Relaxed structures: P63/mmc NiSb(10-11) on I-42d CdSnP2(100)

6 cells of NiSb(10-11) on 2 of CdSnP2(100), with [1-210] along [001]; the film is strained by −1.5% and −3.5% in the plane and +2.5% along its normal. The learned potential PET-MAD placed the film on the substrate, for up to three pairs of terminations. DFT then relaxed up to 6 Å on each side of the interface, with the rest of the substrate held and the rest of the film rigid, and the same atoms of each slab alone.

The interface (32 Cd, 60 Ni, 64 P, 60 Sb and 32 Sn atoms), relaxed in r2SCAN+rVV10:
248
Lattice="0 11.5636 0 -11.823 0 0 0 0 50.4" pbc="T T F"
P -7.944 8.161 6.576
P -2.032 8.161 6.576
P -9.5 9.686 6.654
P -3.588 9.686 6.654
Sn -8.384 0.091 8.036
Sn -2.473 0.091 8.036
Sn -11.76 8.886 8.045
Sn -5.849 8.886 8.045
Cd -8.512 6.327 8.255
Cd -2.601 6.327 8.255
Cd -6.423 2.183 8.449
Cd -0.512 2.183 8.449
P -10.181 1.321 9.443
P -4.269 1.321 9.443
P -7.417 4.334 9.473
P -1.505 4.334 9.473
P -10.515 7.211 9.502
P -4.603 7.211 9.502
P -7.273 10.14 9.71
P -1.362 10.14 9.71
Sn -8.922 2.884 10.971
Sn -3.011 2.884 10.971
Sn -5.928 5.75 11.008
Sn -0.017 5.75 11.008
Cd -8.908 8.645 10.983
Cd -2.996 8.645 10.983
Cd -11.722 0.061 11.08
Cd -5.81 0.061 11.08
P -10.345 4.336 12.436
P -4.434 4.336 12.436
P -7.436 1.445 12.482
P -1.524 1.445 12.482
P -7.343 7.227 12.482
P -1.431 7.227 12.482
P -10.345 10.118 12.529
P -4.434 10.118 12.529
Sn -8.867 0 13.96
Sn -2.956 0 13.96
Cd -5.912 2.891 13.96
Cd 0 2.891 13.96
Cd -8.867 5.782 13.96
Cd -2.956 5.782 13.96
Sn -5.912 8.673 13.96
Sn 0 8.673 13.96
P -10.299 1.445 15.438
P -4.387 1.445 15.438
P -10.392 7.227 15.438
P -4.48 7.227 15.438
P -7.389 10.118 15.392
P -1.478 10.118 15.392
P -7.389 4.336 15.484
P -1.478 4.336 15.484
Cd -5.912 0 16.916
Cd 0 0 16.916
Sn -8.867 2.891 16.916
Sn -2.956 2.891 16.916
Sn -5.912 5.782 16.916
Sn 0 5.782 16.916
Cd -8.867 8.673 16.916
Cd -2.956 8.673 16.916
P -10.345 4.336 18.347
P -4.434 4.336 18.347
P -7.436 1.445 18.394
P -1.524 1.445 18.394
P -7.343 7.227 18.394
P -1.431 7.227 18.394
P -10.345 10.118 18.44
P -4.434 10.118 18.44
Sn -8.867 0 19.872
Sn -2.956 0 19.872
Cd -5.912 2.891 19.872
Cd 0 2.891 19.872
Cd -8.867 5.782 19.872
Cd -2.956 5.782 19.872
Sn -5.912 8.673 19.872
Sn 0 8.673 19.872
P -10.299 1.445 21.349
P -4.387 1.445 21.349
P -10.392 7.227 21.349
P -4.48 7.227 21.349
P -7.389 10.118 21.303
P -1.478 10.118 21.303
P -7.389 4.336 21.396
P -1.478 4.336 21.396
Cd -5.912 0 22.827
Cd 0 0 22.827
Sn -8.867 2.891 22.827
Sn -2.956 2.891 22.827
Sn -5.912 5.782 22.827
Sn 0 5.782 22.827
Cd -8.867 8.673 22.827
Cd -2.956 8.673 22.827
P -7.436 1.445 24.305
P -1.524 1.445 24.305
P -10.345 4.336 24.259
P -4.434 4.336 24.259
P -7.343 7.227 24.305
P -1.431 7.227 24.305
P -10.345 10.118 24.352
P -4.434 10.118 24.352
Cd -5.885 2.831 25.748
Cd -0.274 3.124 25.712
Cd -9.017 5.974 25.707
Cd -3.188 6.001 25.736
Sn -8.831 11.527 25.741
Sn -11.79 8.648 25.822
Sn -5.9 8.727 25.841
Sn -2.931 11.513 25.825
P -10.433 1.504 26.816
P -4.386 1.411 27.248
P -1.718 4.583 27.196
P -1.524 9.97 27.326
P -7.403 10.165 27.313
P -10.316 7.304 27.422
P -4.55 7.34 27.449
P -7.102 4.24 27.614
Cd -11.796 0.17 28.4
Sn -9.24 3.018 28.375
Sn -3.188 3.147 28.727
Sn -6.678 6.695 28.733
Sn -0.281 6.011 28.754
Cd -5.743 11.498 28.86
Cd -2.636 8.189 29.108
Cd -8.762 8.8 29.099
P -5.824 3.727 29.415
P -11.364 3.674 29.632
P -8.223 1.268 29.822
P -2.421 0.369 29.941
Ni -1.194 2.19 29.924
Ni -6.333 1.899 30.607
Ni -6.415 9.495 30.588
Ni -0.607 7.473 30.691
Ni -6.301 5.374 30.788
Ni -0.5 11.506 30.869
Sb -9.935 11.327 31.275
Sb -10.085 7.487 31.585
Sb -4.19 9.479 31.594
Sb -4.049 5.655 31.692
Sb -4.175 1.748 31.798
Sb -10.041 3.725 31.822
Ni -8.492 9.424 31.874
Ni -8.457 1.719 32.029
Ni -2.519 3.652 31.963
Ni -2.587 7.637 32.039
Ni -8.447 5.612 32.122
Ni -2.574 11.386 32.118
Sb -6.799 7.512 32.157
Sb -0.831 9.448 32.202
Sb -6.783 11.345 32.228
Sb -0.966 5.602 32.298
Sb -0.917 1.819 32.422
Sb -6.884 3.654 32.436
Ni -10.499 1.762 33.421
Ni -4.56 3.752 33.444
Ni -4.607 7.56 33.438
Ni -10.456 9.37 33.442
Ni -10.544 5.612 33.459
Ni -4.598 11.351 33.475
Sb -2.365 7.546 34.618
Sb -8.246 9.458 34.567
Sb -8.287 1.738 34.652
Sb -2.355 3.693 34.667
Sb -8.282 5.621 34.669
Sb -2.345 11.373 34.673
Ni -0.735 5.622 34.931
Ni -6.633 7.534 34.881
Ni -0.701 9.45 34.875
Ni -6.636 11.396 34.907
Ni -0.691 1.742 34.978
Ni -6.603 3.675 34.973
Sb -4.979 1.745 35.13
Sb -4.987 5.632 35.132
Sb -10.902 7.523 35.145
Sb -10.867 11.363 35.085
Sb -10.91 3.687 35.173
Sb -4.999 9.459 35.15
Ni -2.766 1.753 36.344
Ni -8.678 3.681 36.344
Ni -2.766 5.608 36.344
Ni -8.678 7.535 36.344
Ni -2.766 9.463 36.344
Ni -8.678 11.39 36.344
Sb -0.541 1.754 37.542
Sb -6.452 3.681 37.542
Sb -0.541 5.609 37.542
Sb -6.452 7.536 37.542
Sb -0.541 9.463 37.542
Sb -6.452 11.39 37.542
Ni -4.817 1.754 37.791
Ni -10.728 3.681 37.791
Ni -4.817 5.608 37.791
Ni -10.728 7.536 37.791
Ni -4.817 9.463 37.791
Ni -10.728 11.39 37.791
Sb -9.091 1.753 38.039
Sb -3.18 3.68 38.039
Sb -9.091 5.608 38.039
Sb -3.18 7.535 38.039
Sb -9.091 9.462 38.039
Sb -3.18 11.389 38.039
Ni -6.855 1.755 39.217
Ni -0.943 3.682 39.217
Ni -6.855 5.609 39.217
Ni -0.943 7.536 39.217
Ni -6.855 9.464 39.217
Ni -0.943 11.391 39.217
Sb -4.633 1.755 40.448
Sb -10.544 3.682 40.448
Sb -4.633 5.609 40.448
Sb -10.544 7.537 40.448
Sb -4.633 9.464 40.448
Sb -10.544 11.391 40.448
Ni -8.892 1.756 40.67
Ni -2.981 3.683 40.67
Ni -8.892 5.611 40.67
Ni -2.981 7.538 40.67
Ni -8.892 9.465 40.67
Ni -2.981 11.393 40.67
Sb -1.357 1.756 40.884
Sb -7.268 3.683 40.884
Sb -1.357 5.61 40.884
Sb -7.268 7.537 40.884
Sb -1.357 9.465 40.884
Sb -7.268 11.392 40.884
Ni -10.93 1.754 42.105
Ni -5.018 3.682 42.105
Ni -10.93 5.609 42.105
Ni -5.018 7.536 42.105
Ni -10.93 9.463 42.105
Ni -5.018 11.391 42.105
Sb -8.71 1.752 43.351
Ni -1.23 1.751 43.35
Ni -7.141 3.678 43.35
Sb -2.799 3.679 43.351
Sb -8.71 5.606 43.351
Ni -1.23 5.606 43.35
Ni -7.141 7.533 43.35
Sb -2.799 7.533 43.351
Sb -8.71 9.461 43.351
Ni -1.23 9.46 43.35
Ni -7.141 11.387 43.35
Sb -2.799 11.388 43.351
Sb -5.512 1.753 43.863
Sb -11.424 3.681 43.863
Sb -5.512 5.608 43.863
Sb -11.424 7.535 43.863
Sb -5.512 9.462 43.863
Sb -11.424 11.39 43.863

The strained slab of P63/mmc NiSb(10-11) alone (60 Ni and 60 Sb atoms), relaxed in r2SCAN+rVV10:
120
Lattice="0 11.5636 0 -11.823 0 0 0 0 26.88" pbc="T T F"
Ni -6.357 1.771 6.91
Ni -0.446 3.698 6.91
Ni -6.357 5.626 6.91
Ni -0.446 7.553 6.91
Ni -6.357 9.481 6.91
Ni -0.445 11.408 6.91
Sb -4.057 1.771 7.67
Sb -9.969 3.699 7.671
Sb -4.058 5.625 7.671
Sb -9.969 7.553 7.671
Sb -4.058 9.48 7.671
Sb -9.969 11.408 7.67
Ni -8.427 1.772 8.237
Ni -2.516 3.698 8.237
Ni -8.427 5.626 8.237
Ni -2.516 7.553 8.237
Ni -8.427 9.481 8.237
Ni -2.516 11.407 8.237
Sb -0.875 1.771 8.323
Sb -6.786 3.699 8.323
Sb -0.874 5.625 8.322
Sb -6.786 7.553 8.323
Sb -0.874 9.48 8.323
Sb -6.786 11.408 8.323
Ni -10.483 1.77 9.525
Ni -4.571 3.698 9.525
Ni -10.483 5.625 9.525
Ni -4.571 7.553 9.525
Ni -10.483 9.479 9.525
Ni -4.571 11.407 9.525
Sb -8.267 1.771 10.761
Sb -2.356 3.698 10.761
Sb -8.267 5.625 10.761
Sb -2.356 7.552 10.761
Sb -8.267 9.48 10.761
Sb -2.356 11.407 10.761
Ni -0.707 1.771 10.972
Ni -6.619 3.698 10.971
Ni -0.707 5.625 10.971
Ni -6.619 7.553 10.971
Ni -0.707 9.48 10.971
Ni -6.619 11.407 10.971
Sb -4.975 1.771 11.196
Sb -10.887 3.698 11.196
Sb -4.975 5.625 11.196
Sb -10.887 7.552 11.196
Sb -4.975 9.48 11.196
Sb -10.887 11.407 11.196
Ni -2.752 1.77 12.42
Ni -8.663 3.698 12.42
Ni -2.752 5.625 12.42
Ni -8.663 7.552 12.42
Ni -2.752 9.479 12.42
Ni -8.663 11.407 12.42
Sb -0.527 1.771 13.618
Sb -6.438 3.698 13.618
Sb -0.527 5.626 13.618
Sb -6.438 7.553 13.618
Sb -0.527 9.48 13.618
Sb -6.438 11.407 13.618
Ni -4.803 1.771 13.867
Ni -10.714 3.698 13.867
Ni -4.803 5.625 13.867
Ni -10.714 7.552 13.867
Ni -4.803 9.48 13.867
Ni -10.714 11.407 13.867
Sb -9.077 1.77 14.115
Sb -3.166 3.697 14.115
Sb -9.077 5.625 14.115
Sb -3.166 7.552 14.115
Sb -9.077 9.479 14.115
Sb -3.166 11.406 14.115
Ni -6.84 1.772 15.294
Ni -0.929 3.699 15.294
Ni -6.84 5.626 15.294
Ni -0.929 7.553 15.294
Ni -6.84 9.48 15.294
Ni -0.929 11.408 15.294
Sb -4.619 1.772 16.524
Sb -10.53 3.699 16.524
Sb -4.619 5.626 16.524
Sb -10.53 7.554 16.524
Sb -4.619 9.481 16.524
Sb -10.53 11.408 16.524
Ni -8.878 1.773 16.747
Ni -2.966 3.7 16.747
Ni -8.878 5.628 16.747
Ni -2.966 7.555 16.747
Ni -8.878 9.482 16.747
Ni -2.966 11.409 16.747
Sb -1.343 1.772 16.96
Sb -7.254 3.7 16.96
Sb -1.343 5.627 16.96
Sb -7.254 7.554 16.96
Sb -1.343 9.482 16.96
Sb -7.254 11.409 16.96
Ni -10.915 1.771 18.181
Ni -5.004 3.698 18.181
Ni -10.915 5.626 18.181
Ni -5.004 7.553 18.181
Ni -10.915 9.48 18.181
Ni -5.004 11.408 18.181
Sb -8.696 1.769 19.428
Ni -1.216 1.768 19.426
Ni -7.127 3.695 19.426
Sb -2.784 3.696 19.428
Sb -8.696 5.623 19.428
Ni -1.216 5.622 19.426
Ni -7.127 7.55 19.426
Sb -2.784 7.55 19.428
Sb -8.696 9.477 19.428
Ni -1.216 9.477 19.426
Ni -7.127 11.404 19.426
Sb -2.784 11.405 19.428
Sb -5.498 1.77 19.939
Sb -11.409 3.698 19.939
Sb -5.498 5.625 19.939
Sb -11.409 7.552 19.939
Sb -5.498 9.479 19.939
Sb -11.409 11.407 19.939

The interface (32 Cd, 60 Ni, 64 P, 60 Sb and 32 Sn atoms), relaxed in r2SCAN+rVV10:
248
Lattice="0 11.5636 0 -11.823 0 0 0 0 51.2" pbc="T T F"
P -7.944 8.161 6.724
P -2.032 8.161 6.724
P -9.5 9.686 6.802
P -3.588 9.686 6.802
Sn -8.384 0.091 8.183
Sn -2.473 0.091 8.183
Sn -11.76 8.886 8.192
Sn -5.849 8.886 8.192
Cd -8.512 6.327 8.402
Cd -2.601 6.327 8.402
Cd -6.423 2.183 8.597
Cd -0.512 2.183 8.597
P -10.181 1.321 9.591
P -4.269 1.321 9.591
P -7.417 4.334 9.62
P -1.505 4.334 9.62
P -10.515 7.211 9.649
P -4.603 7.211 9.649
P -7.273 10.14 9.858
P -1.362 10.14 9.858
Sn -8.922 2.884 11.118
Sn -3.011 2.884 11.118
Cd -8.908 8.645 11.131
Cd -2.996 8.645 11.131
Cd -11.722 0.061 11.227
Cd -5.81 0.061 11.227
Sn -5.928 5.75 11.155
Sn -0.017 5.75 11.155
P -7.436 1.445 12.63
P -1.524 1.445 12.63
P -10.345 4.336 12.583
P -4.434 4.336 12.583
P -7.343 7.227 12.63
P -1.431 7.227 12.63
P -10.345 10.118 12.676
P -4.434 10.118 12.676
Sn -8.867 0 14.108
Sn -2.956 0 14.108
Cd -5.912 2.891 14.108
Cd 0 2.891 14.108
Cd -8.867 5.782 14.108
Cd -2.956 5.782 14.108
Sn -5.912 8.673 14.108
Sn 0 8.673 14.108
P -7.389 10.118 15.539
P -1.478 10.118 15.539
P -10.299 1.445 15.585
P -4.387 1.445 15.585
P -7.389 4.336 15.632
P -1.478 4.336 15.632
P -10.392 7.227 15.585
P -4.48 7.227 15.585
Cd -5.912 0 17.063
Cd 0 0 17.063
Sn -8.867 2.891 17.063
Sn -2.956 2.891 17.063
Sn -5.912 5.782 17.063
Sn 0 5.782 17.063
Cd -8.867 8.673 17.063
Cd -2.956 8.673 17.063
P -7.436 1.445 18.541
P -1.524 1.445 18.541
P -10.345 4.336 18.495
P -4.434 4.336 18.495
P -7.343 7.227 18.541
P -1.431 7.227 18.541
P -10.345 10.118 18.588
P -4.434 10.118 18.588
Sn -8.867 0 20.019
Sn -2.956 0 20.019
Cd -5.912 2.891 20.019
Cd 0 2.891 20.019
Cd -8.867 5.782 20.019
Cd -2.956 5.782 20.019
Sn -5.912 8.673 20.019
Sn 0 8.673 20.019
P -10.299 1.445 21.497
P -4.387 1.445 21.497
P -7.389 4.336 21.543
P -1.478 4.336 21.543
P -10.392 7.227 21.497
P -4.48 7.227 21.497
P -7.389 10.118 21.451
P -1.478 10.118 21.451
Cd -5.912 0 22.975
Cd 0 0 22.975
Sn -8.867 2.891 22.975
Sn -2.956 2.891 22.975
Sn -5.912 5.782 22.975
Sn 0 5.782 22.975
Cd -8.867 8.673 22.975
Cd -2.956 8.673 22.975
P -10.345 4.336 24.406
P -4.434 4.336 24.406
P -7.436 1.445 24.453
P -1.524 1.445 24.453
P -7.343 7.227 24.453
P -1.431 7.227 24.453
P -10.345 10.118 24.499
P -4.434 10.118 24.499
Cd -5.766 2.768 25.862
Cd -8.986 5.842 25.88
Sn -5.888 8.689 25.923
Sn -0.014 8.679 25.922
Sn -8.835 11.514 25.926
Cd -0.047 2.928 25.99
Cd -2.977 5.818 25.953
Sn -2.93 11.549 25.963
P -7.351 4.287 27.067
P -10.357 1.301 27.358
P -10.479 7.25 27.422
P -4.566 7.213 27.423
P -1.534 10.012 27.436
P -4.308 1.459 27.49
P -1.502 4.443 27.543
P -7.351 10.1 27.457
Sn -8.644 2.711 28.535
Sn -6.684 6.282 28.578
Cd -8.714 8.414 28.898
Cd -11.72 11.283 28.917
Cd -5.729 11.521 28.931
Sn -3.08 3.11 29.033
Cd -3.135 8.641 28.98
Sn -0.041 5.862 29.09
P -9.572 4.761 29.568
P -5.294 4.568 29.818
P -1.145 1.724 30.05
P -7.955 0.759 30.204
Sb -4.564 10.008 31.314
Sb -10.33 8.164 31.388
Sb -4.358 6.188 31.542
Sb -10.375 0.394 31.562
Sb -1.829 8.196 31.616
Ni -6.253 0.428 31.663
Sb -4.482 2.273 31.674
Ni -0.213 6.257 31.698
Sb -10.468 4.25 31.778
Ni -0.134 10.019 31.822
Ni -0.255 2.326 31.941
Ni -6.046 4.229 31.884
Ni -6.03 8.044 31.937
Sb -1.84 0.22 31.978
Sb -1.8 4.348 32.086
Sb -7.63 6.192 32.127
Sb -7.657 9.878 32.078
Sb -7.708 2.481 32.159
Ni -4.036 0.296 33.159
Ni -9.905 6.249 33.205
Ni -3.906 8.257 33.203
Ni -9.874 10.045 33.222
Ni -9.923 2.31 33.285
Ni -4.001 4.285 33.301
Sb -0.361 6.237 34.332
Sb -6.263 0.401 34.355
Sb -6.18 8.122 34.446
Sb -0.322 10.033 34.395
Sb -0.344 2.324 34.478
Sb -6.256 4.288 34.47
Ni -1.978 0.424 34.704
Ni -7.887 2.319 34.747
Ni -1.945 4.282 34.712
Ni -7.869 6.221 34.749
Ni -1.973 8.14 34.725
Ni -7.844 10.024 34.713
Sb -9.515 0.375 34.947
Sb -3.608 2.323 34.916
Sb -3.586 6.228 34.931
Sb -9.517 8.13 34.93
Sb -9.499 4.291 34.978
Sb -3.589 10.066 34.959
Ni -11.745 0.389 36.142
Ni -5.815 2.323 36.12
Ni -11.738 4.296 36.108
Ni -11.743 8.13 36.124
Ni -5.806 6.196 36.156
Ni -5.819 10.08 36.152
Sb -2.15 0.418 37.331
Sb -8.061 2.346 37.331
Sb -2.15 4.273 37.331
Sb -8.061 6.2 37.331
Sb -2.15 8.127 37.331
Sb -8.061 10.055 37.331
Ni -9.697 0.418 37.581
Ni -3.785 2.345 37.581
Ni -9.697 4.272 37.581
Ni -3.785 6.2 37.581
Ni -9.697 8.127 37.581
Ni -3.785 10.054 37.581
Sb -5.422 0.417 37.829
Sb -11.333 2.345 37.829
Sb -5.422 4.272 37.829
Sb -11.333 6.199 37.829
Sb -5.422 8.126 37.829
Sb -11.333 10.054 37.829
Ni -7.647 0.418 39.027
Ni -1.736 2.345 39.027
Ni -7.647 4.272 39.027
Ni -1.736 6.199 39.027
Ni -7.647 8.127 39.027
Ni -1.736 10.054 39.027
Sb -9.877 0.42 40.227
Sb -3.965 2.347 40.227
Sb -9.877 4.274 40.227
Sb -3.965 6.201 40.227
Sb -9.877 8.129 40.227
Sb -3.965 10.056 40.227
Ni -5.602 0.42 40.465
Ni -11.513 2.347 40.465
Ni -5.602 4.274 40.465
Ni -11.513 6.201 40.465
Ni -5.602 8.129 40.465
Ni -11.513 10.056 40.465
Sb -1.342 0.419 40.67
Sb -7.253 2.346 40.67
Sb -1.342 4.274 40.67
Sb -7.253 6.201 40.67
Sb -1.342 8.128 40.67
Sb -7.253 10.055 40.67
Ni -3.568 0.418 41.898
Ni -9.479 2.345 41.898
Ni -3.568 4.273 41.898
Ni -9.479 6.2 41.898
Ni -3.568 8.127 41.898
Ni -9.479 10.054 41.898
Sb -5.798 0.417 43.107
Sb -11.709 2.344 43.107
Sb -5.798 4.271 43.107
Sb -11.709 6.199 43.107
Sb -5.798 8.126 43.107
Sb -11.709 10.053 43.107
Ni -1.513 0.417 43.204
Ni -7.425 2.344 43.204
Ni -1.513 4.271 43.204
Ni -7.425 6.198 43.204
Ni -1.513 8.126 43.204
Ni -7.425 10.053 43.204
Sb -8.963 0.419 43.715
Sb -3.051 2.346 43.715
Sb -8.963 4.273 43.715
Sb -3.051 6.2 43.715
Sb -8.963 8.128 43.715
Sb -3.051 10.055 43.715
Ni -11.237 0.417 44.511
Ni -5.326 2.344 44.511
Ni -11.237 4.272 44.511
Ni -5.326 6.199 44.511
Ni -11.237 8.126 44.511
Ni -5.326 10.053 44.511

The strained slab of P63/mmc NiSb(10-11) alone (60 Ni and 60 Sb atoms), relaxed in r2SCAN+rVV10:
120
Lattice="0 11.5636 0 -11.823 0 0 0 0 26.88" pbc="T T F"
Sb -10.447 0.409 6.946
Sb -4.536 2.336 6.946
Sb -10.448 4.263 6.946
Sb -4.536 6.191 6.946
Sb -10.447 8.118 6.946
Sb -4.536 10.045 6.946
Ni -6.168 0.409 7.455
Sb -1.815 0.409 7.453
Sb -7.727 2.336 7.453
Ni -0.256 2.336 7.455
Ni -6.168 4.263 7.454
Sb -1.815 4.263 7.453
Sb -7.727 6.191 7.454
Ni -0.256 6.191 7.454
Ni -6.168 8.118 7.454
Sb -1.816 8.118 7.452
Sb -7.727 10.045 7.453
Ni -0.256 10.045 7.454
Ni -4.021 0.409 8.666
Ni -9.932 2.337 8.667
Ni -4.021 4.264 8.666
Ni -9.932 6.191 8.666
Ni -4.021 8.119 8.667
Ni -9.932 10.046 8.667
Sb -6.242 0.41 9.913
Sb -0.331 2.337 9.913
Sb -6.243 4.264 9.912
Sb -0.331 6.191 9.912
Sb -6.243 8.119 9.912
Sb -0.331 10.046 9.912
Ni -1.951 0.41 10.125
Ni -7.862 2.337 10.124
Ni -1.951 4.264 10.125
Ni -7.863 6.192 10.125
Ni -1.951 8.119 10.124
Ni -7.863 10.046 10.125
Sb -9.525 0.41 10.326
Sb -3.614 2.337 10.325
Sb -9.526 4.264 10.325
Sb -3.614 6.192 10.325
Sb -9.526 8.119 10.325
Sb -3.614 10.046 10.325
Ni -11.732 0.409 11.587
Ni -5.82 2.337 11.587
Ni -11.732 4.264 11.587
Ni -5.82 6.191 11.587
Ni -11.732 8.118 11.587
Ni -5.82 10.046 11.587
Sb -2.155 0.41 12.761
Sb -8.066 2.337 12.761
Sb -2.155 4.265 12.761
Sb -8.066 6.192 12.761
Sb -2.155 8.119 12.761
Sb -8.066 10.046 12.761
Ni -9.702 0.41 13.01
Ni -3.79 2.337 13.01
Ni -9.702 4.264 13.01
Ni -3.79 6.192 13.01
Ni -9.702 8.119 13.01
Ni -3.79 10.046 13.01
Sb -5.427 0.409 13.258
Sb -11.338 2.337 13.258
Sb -5.427 4.264 13.258
Sb -11.338 6.191 13.258
Sb -5.427 8.118 13.258
Sb -11.338 10.046 13.258
Ni -7.652 0.41 14.457
Ni -1.741 2.337 14.457
Ni -7.652 4.264 14.457
Ni -1.741 6.191 14.457
Ni -7.652 8.118 14.457
Ni -1.741 10.046 14.457
Sb -9.882 0.411 15.657
Sb -3.971 2.339 15.657
Sb -9.882 4.266 15.657
Sb -3.971 6.193 15.657
Sb -9.882 8.12 15.657
Sb -3.971 10.048 15.657
Ni -5.607 0.411 15.894
Ni -11.518 2.339 15.894
Ni -5.607 4.266 15.894
Ni -11.518 6.193 15.894
Ni -5.607 8.12 15.894
Ni -11.518 10.048 15.894
Sb -1.347 0.411 16.1
Sb -7.259 2.338 16.1
Sb -1.347 4.265 16.1
Sb -7.259 6.193 16.1
Sb -1.347 8.12 16.1
Sb -7.259 10.047 16.1
Ni -3.573 0.41 17.327
Ni -9.484 2.337 17.327
Ni -3.573 4.264 17.327
Ni -9.484 6.192 17.327
Ni -3.573 8.119 17.327
Ni -9.484 10.046 17.327
Sb -5.803 0.409 18.537
Sb -11.714 2.336 18.537
Sb -5.803 4.263 18.537
Sb -11.714 6.191 18.537
Sb -5.803 8.118 18.537
Sb -11.714 10.045 18.537
Ni -1.518 0.408 18.633
Ni -7.43 2.336 18.633
Ni -1.518 4.263 18.633
Ni -7.43 6.19 18.633
Ni -1.518 8.117 18.633
Ni -7.43 10.045 18.633
Sb -8.968 0.41 19.144
Sb -3.056 2.338 19.144
Sb -8.968 4.265 19.144
Sb -3.056 6.192 19.144
Sb -8.968 8.12 19.144
Sb -3.056 10.047 19.144
Ni -11.243 0.409 19.941
Ni -5.331 2.336 19.941
Ni -11.243 4.264 19.941
Ni -5.331 6.191 19.941
Ni -11.243 8.118 19.941
Ni -5.331 10.045 19.941
